Relaxed structures from a DFT study of the ligand transfer O* + TiF4 → O-TiF3* + F*, which hands F to a top Mo atom (originally bonded to 6 O) on bare α-MoO3(010)

They can include metastable forms and reference structures, such as a clean host or a free molecule. Learned potentials proposed many of the starting structures, and made any amorphous part.

A slab (F4Mo18O54Ti), relaxed in r2SCAN+rVV10 with the first 27 atoms held:
77
Lattice="11.0355 0 0 0 11.7096 0 0 0 22.5" pbc="T T F"
O 2.753 3.767 6
O 6.432 3.767 6
O 10.111 3.767 6
O 2.753 7.671 6
O 6.432 7.671 6
O 10.111 7.671 6
O 2.753 11.574 6
O 6.432 11.574 6
O 10.111 11.574 6
Mo 2.754 3.602 7.657
Mo 6.432 3.602 7.657
Mo 10.111 3.602 7.657
Mo 2.754 7.505 7.657
Mo 6.432 7.505 7.657
Mo 10.111 7.505 7.657
Mo 2.754 11.409 7.657
Mo 6.432 11.409 7.657
Mo 10.111 11.409 7.657
O 2.754 1.868 7.876
O 6.432 1.868 7.876
O 10.111 1.868 7.876
O 2.754 5.771 7.876
O 6.432 5.771 7.876
O 10.111 5.771 7.876
O 2.754 9.674 7.876
O 6.432 9.674 7.876
O 10.111 9.674 7.876
O 0.914 3.893 8.204
O 4.59 3.891 8.176
O 8.275 3.891 8.175
O 0.914 7.799 8.176
O 4.593 7.799 8.177
O 8.272 7.799 8.177
O 0.914 11.708 8.188
O 4.591 11.703 8.177
O 8.273 11.703 8.177
O 2.748 3.89 10.049
O 6.432 3.891 10.045
O 10.116 3.89 10.049
O 2.753 7.793 10.036
O 6.432 7.786 10.041
O 10.112 7.793 10.037
O 2.756 11.696 10.04
O 6.432 11.703 10.035
O 10.108 11.696 10.04
O 4.591 2.022 10.328
O 8.273 2.022 10.327
O 0.914 5.925 10.279
O 4.586 5.914 10.295
O 8.278 5.914 10.294
O 0.915 9.824 10.278
O 4.595 9.819 10.308
O 8.269 9.819 10.307
O 0.914 2.006 10.351
Mo 0.915 4.201 10.535
Mo 0.914 8.095 10.549
Mo 0.914 0.269 10.551
Mo 4.594 0.284 10.568
Mo 8.27 0.284 10.568
Mo 4.596 4.183 10.575
Mo 8.268 4.183 10.575
Mo 4.594 8.086 10.559
Mo 8.271 8.086 10.558
O 0.914 0.064 12.212
O 4.616 0.117 12.222
O 8.248 0.117 12.222
O 0.914 4.08 12.213
O 4.617 4.071 12.234
O 8.247 4.073 12.234
O 4.591 7.935 12.217
O 8.274 7.935 12.217
O 0.914 7.951 12.208
F 2.46 2.125 13.022
F 10.402 2.125 13.02
Ti 0.913 2.247 13.891
F 0.912 0.915 15.015
F 0.912 3.632 14.952

A slab (F4Mo18O54Ti), relaxed in r2SCAN+rVV10 with the first 27 atoms held:
77
Lattice="11.0355 0 0 0 11.7096 0 0 0 22.5" pbc="T T F"
O 2.753 3.767 6
O 6.432 3.767 6
O 10.111 3.767 6
O 2.753 7.671 6
O 6.432 7.671 6
O 10.111 7.671 6
O 2.753 11.574 6
O 6.432 11.574 6
O 10.111 11.574 6
Mo 2.754 3.602 7.657
Mo 6.432 3.602 7.657
Mo 10.111 3.602 7.657
Mo 2.754 7.505 7.657
Mo 6.432 7.505 7.657
Mo 10.111 7.505 7.657
Mo 2.754 11.409 7.657
Mo 6.432 11.409 7.657
Mo 10.111 11.409 7.657
O 2.754 1.868 7.876
O 6.432 1.868 7.876
O 10.111 1.868 7.876
O 2.754 5.771 7.876
O 6.432 5.771 7.876
O 10.111 5.771 7.876
O 2.754 9.674 7.876
O 6.432 9.674 7.876
O 10.111 9.674 7.876
O 0.91 3.897 8.197
O 4.591 3.894 8.169
O 8.277 3.895 8.189
O 0.913 7.797 8.181
O 4.593 7.798 8.178
O 8.273 7.796 8.18
O 0.914 11.703 8.178
O 4.593 11.703 8.178
O 8.272 11.703 8.179
O 2.756 3.888 10.02
O 6.427 3.889 10.015
O 2.754 7.794 10.035
O 6.431 7.792 10.039
O 2.754 11.697 10.042
O 6.431 11.697 10.042
O 10.111 11.698 10.05
O 10.114 3.893 10.092
O 10.112 7.787 10.063
O 0.918 2.017 10.306
O 4.592 2.018 10.302
O 8.27 2.017 10.307
O 0.923 5.91 10.308
O 4.591 5.915 10.303
O 8.265 5.912 10.314
O 0.912 9.826 10.307
O 4.593 9.825 10.31
O 8.274 9.822 10.306
Mo 0.929 4.182 10.546
Mo 0.914 0.283 10.568
Mo 4.593 0.283 10.562
Mo 8.271 0.282 10.567
Mo 4.595 4.181 10.553
Mo 8.255 4.181 10.559
Mo 0.917 8.093 10.568
Mo 4.593 8.09 10.559
Mo 8.27 8.089 10.572
O 0.926 0.14 12.226
O 4.593 0.142 12.221
O 8.26 0.135 12.224
O 0.997 4.027 12.22
O 4.596 4.034 12.211
O 8.158 4.024 12.22
O 4.591 7.937 12.217
O 0.957 7.957 12.225
O 8.237 7.96 12.23
F 10.15 5.726 12.851
F 10.162 2.715 13.496
Ti 10.333 4.393 14.023
F 0.739 4.609 14.982
F 9.035 4.641 15.158

A slab (F4Mo18O54Ti), relaxed in r2SCAN+rVV10 with the first 27 atoms held:
77
Lattice="11.0355 0 0 0 11.7096 0 0 0 22.5" pbc="T T F"
O 2.753 3.767 6
O 6.432 3.767 6
O 10.111 3.767 6
O 2.753 7.671 6
O 6.432 7.671 6
O 10.111 7.671 6
O 2.753 11.574 6
O 6.432 11.574 6
O 10.111 11.574 6
Mo 2.754 3.602 7.657
Mo 6.432 3.602 7.657
Mo 10.111 3.602 7.657
Mo 2.754 7.505 7.657
Mo 6.432 7.505 7.657
Mo 10.111 7.505 7.657
Mo 2.754 11.409 7.657
Mo 6.432 11.409 7.657
Mo 10.111 11.409 7.657
O 2.754 1.868 7.876
O 6.432 1.868 7.876
O 10.111 1.868 7.876
O 2.754 5.771 7.876
O 6.432 5.771 7.876
O 10.111 5.771 7.876
O 2.754 9.674 7.876
O 6.432 9.674 7.876
O 10.111 9.674 7.876
O 0.914 3.893 8.204
O 4.589 3.892 8.176
O 8.274 3.891 8.175
O 0.915 7.799 8.176
O 4.593 7.799 8.178
O 8.272 7.799 8.177
O 0.914 11.707 8.188
O 4.592 11.703 8.177
O 8.273 11.704 8.178
O 6.431 3.892 10.046
O 10.115 3.889 10.048
O 2.753 7.794 10.036
O 6.432 7.786 10.041
O 10.112 7.793 10.037
O 2.757 11.694 10.038
O 6.433 11.702 10.034
O 10.11 11.699 10.041
O 2.747 3.89 10.051
O 0.921 2.007 10.35
O 4.589 2.021 10.323
O 8.27 2.023 10.333
O 0.916 5.925 10.28
O 4.585 5.913 10.3
O 8.278 5.914 10.29
O 0.913 9.824 10.279
O 4.596 9.819 10.309
O 8.27 9.818 10.306
Mo 0.911 4.2 10.535
Mo 0.915 8.095 10.549
Mo 0.917 0.269 10.551
Mo 4.596 0.283 10.566
Mo 8.272 0.284 10.569
Mo 4.594 4.181 10.575
Mo 8.267 4.184 10.576
Mo 4.594 8.085 10.56
Mo 8.271 8.085 10.559
O 0.921 0.065 12.212
O 4.616 0.121 12.221
O 8.249 0.11 12.222
O 0.899 4.079 12.213
O 4.614 4.061 12.234
O 8.243 4.082 12.235
O 4.591 7.934 12.218
O 8.274 7.935 12.217
O 0.918 7.952 12.208
F 10.329 2.116 12.891
F 2.373 2.144 13.168
Ti 0.758 2.263 13.895
F 0.639 3.65 14.947
F 0.663 0.93 15.014

A slab (F4Mo18O54Ti), relaxed in r2SCAN+rVV10 with the first 27 atoms held:
77
Lattice="11.0355 0 0 0 11.7096 0 0 0 22.5" pbc="T T F"
O 2.753 3.767 6
O 6.432 3.767 6
O 10.111 3.767 6
O 2.753 7.671 6
O 6.432 7.671 6
O 10.111 7.671 6
O 2.753 11.574 6
O 6.432 11.574 6
O 10.111 11.574 6
Mo 2.754 3.602 7.657
Mo 6.432 3.602 7.657
Mo 10.111 3.602 7.657
Mo 2.754 7.505 7.657
Mo 6.432 7.505 7.657
Mo 10.111 7.505 7.657
Mo 2.754 11.409 7.657
Mo 6.432 11.409 7.657
Mo 10.111 11.409 7.657
O 2.754 1.868 7.876
O 6.432 1.868 7.876
O 10.111 1.868 7.876
O 2.754 5.771 7.876
O 6.432 5.771 7.876
O 10.111 5.771 7.876
O 2.754 9.674 7.876
O 6.432 9.674 7.876
O 10.111 9.674 7.876
O 4.6 11.692 8.106
O 8.28 0.009 8.209
O 0.913 3.9 8.174
O 4.593 3.888 8.217
O 8.267 3.896 8.188
O 0.917 7.791 8.188
O 4.593 7.798 8.199
O 8.27 7.789 8.182
O 0.9 11.707 8.164
O 2.741 0.008 9.978
O 2.769 3.885 10.038
O 6.409 3.85 10.031
O 6.416 7.819 10.045
O 6.461 11.688 9.977
O 10.107 11.698 9.997
O 10.094 3.93 10.055
O 2.781 7.835 10.054
O 10.11 7.755 10.056
O 8.281 2.02 10.295
O 0.893 2.059 10.277
O 0.946 5.906 10.308
O 8.214 5.923 10.314
O 0.886 9.807 10.302
O 8.288 9.802 10.277
O 4.499 1.839 10.413
O 4.599 5.943 10.389
O 4.636 9.909 10.354
Mo 0.99 0.307 10.507
Mo 8.302 0.287 10.458
Mo 4.589 4.209 10.54
Mo 0.917 4.167 10.57
Mo 8.259 4.189 10.553
Mo 0.915 8.084 10.565
Mo 4.603 8.142 10.563
Mo 8.281 8.081 10.564
Mo 4.7 0.207 10.901
O 0.924 0.148 12.164
O 8.205 0.083 12.157
O 0.924 4.036 12.229
O 4.606 3.956 12.19
O 8.243 4.021 12.21
O 0.922 7.941 12.224
O 4.61 7.986 12.218
O 8.269 7.962 12.226
O 5.747 0.507 12.321
F 3.534 11.366 12.256
Ti 6.848 0.332 13.881
F 7.935 1.623 14.327
F 7.372 10.441 14.337
F 5.533 0.598 14.996

A slab (F4Mo18O54Ti), relaxed in r2SCAN+rVV10 with the first 27 atoms held:
77
Lattice="11.0355 0 0 0 11.7096 0 0 0 22.5" pbc="T T F"
O 2.753 3.767 6
O 6.432 3.767 6
O 10.111 3.767 6
O 2.753 7.671 6
O 6.432 7.671 6
O 10.111 7.671 6
O 2.753 11.574 6
O 6.432 11.574 6
O 10.111 11.574 6
Mo 2.754 3.602 7.657
Mo 6.432 3.602 7.657
Mo 10.111 3.602 7.657
Mo 2.754 7.505 7.657
Mo 6.432 7.505 7.657
Mo 10.111 7.505 7.657
Mo 2.754 11.409 7.657
Mo 6.432 11.409 7.657
Mo 10.111 11.409 7.657
O 2.754 1.868 7.876
O 6.432 1.868 7.876
O 10.111 1.868 7.876
O 2.754 5.771 7.876
O 6.432 5.771 7.876
O 10.111 5.771 7.876
O 2.754 9.674 7.876
O 6.432 9.674 7.876
O 10.111 9.674 7.876
O 8.276 0.005 8.176
O 0.919 3.892 8.182
O 4.595 3.9 8.206
O 8.274 3.897 8.179
O 0.917 7.791 8.184
O 4.593 7.798 8.195
O 8.269 7.793 8.181
O 0.906 11.707 8.167
O 4.588 11.701 8.192
O 6.46 0.007 9.924
O 2.78 3.852 10.041
O 6.437 3.909 10.015
O 2.771 7.824 10.049
O 2.711 11.636 9.977
O 10.086 11.702 9.996
O 10.121 3.914 10.055
O 6.415 7.825 10.051
O 10.113 7.759 10.052
O 4.721 1.902 10.236
O 0.91 2.017 10.333
O 8.282 2.035 10.296
O 0.963 5.903 10.301
O 8.255 5.929 10.309
O 0.884 9.802 10.307
O 8.295 9.81 10.285
O 4.588 9.904 10.329
O 4.59 5.943 10.411
Mo 8.196 0.296 10.466
Mo 4.605 4.205 10.531
Mo 0.867 0.277 10.559
Mo 0.931 4.169 10.572
Mo 8.277 4.193 10.556
Mo 0.909 8.074 10.565
Mo 8.274 8.086 10.565
Mo 4.591 8.151 10.561
Mo 4.477 0.279 10.729
F 3.29 0.865 12.08
O 0.739 0.08 12.205
O 8.033 0.1 12.154
O 4.627 3.913 12.173
O 0.931 4.048 12.231
O 8.257 4.038 12.214
O 0.919 7.929 12.224
O 4.592 8.02 12.221
O 8.265 7.96 12.225
O 5.449 11.616 12.209
Ti 6.473 0.009 13.796
F 7.169 1.558 14.216
F 7.372 10.295 14.267
F 5.126 11.644 14.902

A slab (F4Mo18O54Ti), relaxed in r2SCAN+rVV10 with the first 27 atoms held:
77
Lattice="11.0355 0 0 0 11.7096 0 0 0 22.5" pbc="T T F"
O 2.753 3.767 6
O 6.432 3.767 6
O 10.111 3.767 6
O 2.753 7.671 6
O 6.432 7.671 6
O 10.111 7.671 6
O 2.753 11.574 6
O 6.432 11.574 6
O 10.111 11.574 6
Mo 2.754 3.602 7.657
Mo 6.432 3.602 7.657
Mo 10.111 3.602 7.657
Mo 2.754 7.505 7.657
Mo 6.432 7.505 7.657
Mo 10.111 7.505 7.657
Mo 2.754 11.409 7.657
Mo 6.432 11.409 7.657
Mo 10.111 11.409 7.657
O 2.754 1.868 7.876
O 6.432 1.868 7.876
O 10.111 1.868 7.876
O 2.754 5.771 7.876
O 6.432 5.771 7.876
O 10.111 5.771 7.876
O 2.754 9.674 7.876
O 6.432 9.674 7.876
O 10.111 9.674 7.876
O 8.267 0.006 8.175
O 0.912 3.9 8.206
O 4.588 3.892 8.182
O 8.269 3.896 8.179
O 0.914 7.796 8.196
O 4.591 7.792 8.184
O 8.273 7.793 8.182
O 0.92 11.702 8.196
O 4.601 11.707 8.167
O 10.083 0.007 9.924
O 2.728 3.852 10.041
O 10.105 3.91 10.017
O 2.737 7.822 10.046
O 2.797 11.635 9.975
O 6.458 11.703 9.998
O 6.422 3.913 10.053
O 6.43 7.761 10.056
O 10.128 7.824 10.052
O 0.783 1.904 10.231
O 4.597 2.016 10.332
O 8.263 2.034 10.305
O 4.545 5.903 10.303
O 8.287 5.932 10.309
O 4.622 9.803 10.308
O 8.248 9.81 10.279
O 0.92 9.903 10.324
O 0.919 5.942 10.414
Mo 8.347 0.294 10.469
Mo 0.901 4.204 10.532
Mo 4.642 0.276 10.561
Mo 4.576 4.169 10.571
Mo 8.264 4.195 10.558
Mo 4.597 8.075 10.566
Mo 8.269 8.088 10.568
Mo 0.917 8.151 10.561
Mo 1.031 0.281 10.72
F 2.218 0.876 12.07
O 4.769 0.082 12.207
O 8.512 0.094 12.156
O 0.881 3.909 12.173
O 4.577 4.046 12.23
O 8.276 4.048 12.215
O 4.584 7.929 12.225
O 0.918 8.022 12.221
O 8.281 7.97 12.229
O 0.067 11.607 12.206
Ti 10.102 0.182 13.783
F 9.427 1.781 14.002
F 9.195 10.547 14.434
F 0.424 0.238 14.877

A slab (F4Mo18O54Ti), relaxed in r2SCAN+rVV10 with the first 27 atoms held:
77
Lattice="11.0355 0 0 0 11.7096 0 0 0 22.5" pbc="T T F"
O 2.753 3.767 6
O 6.432 3.767 6
O 10.111 3.767 6
O 2.753 7.671 6
O 6.432 7.671 6
O 10.111 7.671 6
O 2.753 11.574 6
O 6.432 11.574 6
O 10.111 11.574 6
Mo 2.754 3.602 7.657
Mo 6.432 3.602 7.657
Mo 10.111 3.602 7.657
Mo 2.754 7.505 7.657
Mo 6.432 7.505 7.657
Mo 10.111 7.505 7.657
Mo 2.754 11.409 7.657
Mo 6.432 11.409 7.657
Mo 10.111 11.409 7.657
O 2.754 1.868 7.876
O 6.432 1.868 7.876
O 10.111 1.868 7.876
O 2.754 5.771 7.876
O 6.432 5.771 7.876
O 10.111 5.771 7.876
O 2.754 9.674 7.876
O 6.432 9.674 7.876
O 10.111 9.674 7.876
O 0.915 3.893 8.205
O 4.59 3.891 8.176
O 8.275 3.891 8.175
O 0.914 7.798 8.175
O 4.593 7.799 8.178
O 8.272 7.799 8.177
O 0.915 11.708 8.188
O 4.591 11.703 8.178
O 8.273 11.703 8.176
O 6.433 3.892 10.048
O 10.116 3.89 10.047
O 2.752 7.793 10.037
O 6.432 7.786 10.042
O 10.111 7.793 10.037
O 2.757 11.697 10.041
O 6.432 11.703 10.034
O 10.108 11.695 10.037
O 2.748 3.888 10.052
O 4.593 2.022 10.331
O 8.274 2.021 10.327
O 0.914 5.925 10.281
O 4.586 5.914 10.294
O 8.279 5.914 10.298
O 0.915 9.824 10.277
O 4.595 9.818 10.307
O 8.268 9.819 10.306
O 0.911 2.005 10.35
Mo 0.915 4.201 10.534
Mo 0.913 8.095 10.549
Mo 0.915 0.268 10.55
Mo 4.595 0.284 10.569
Mo 8.271 0.283 10.566
Mo 4.597 4.183 10.578
Mo 8.27 4.182 10.576
Mo 4.592 8.085 10.559
Mo 8.269 8.085 10.56
O 0.914 0.062 12.211
O 4.621 0.113 12.222
O 8.253 0.116 12.22
O 0.913 4.078 12.212
O 4.619 4.076 12.236
O 8.255 4.068 12.234
O 4.589 7.934 12.217
O 8.273 7.937 12.218
O 0.913 7.954 12.208
F 2.491 2.126 12.964
F 10.434 2.124 13.078
Ti 0.975 2.247 13.89
F 1.013 3.632 14.95
F 1.024 0.916 15.014
